Relaxed structures: AuSn with Pd on 1 of 10 Au sites and Pb on 2 of 10 Sn sites

The cell and atoms relaxed within their starting symmetry. The learned potential PET-MAD chose the sites of any additives.

The crystal (Au9Pb2PdSn8), relaxed in r2SCAN:
{"group": "P-1", "cell": {"a": 7.11, "b": 7.541, "c": 9.423, "alpha": 66.45, "beta": 87.25, "gamma": 89.99}, "sites": [["Au", "1d", 0.5, 0, 0], ["Au", "2i", 0.1042, 0.8191, 0.3953], ["Au", "2i", 0.1893, 0.0841, 0.8113], ["Au", "2i", 0.3146, 0.4006, 0.1856], ["Au", "2i", 0.3947, 0.7117, 0.6035], ["Pb", "2i", 0.2488, 0.4157, 0.4991], ["Pd", "1c", 0, 0.5, 0], ["Sn", "2i", 0.04, 0.8021, 0.7102], ["Sn", "2i", 0.1501, 0.769, 0.1045], ["Sn", "2i", 0.3333, 0.3848, 0.8935], ["Sn", "2i", 0.4566, 0.0137, 0.2973]]}
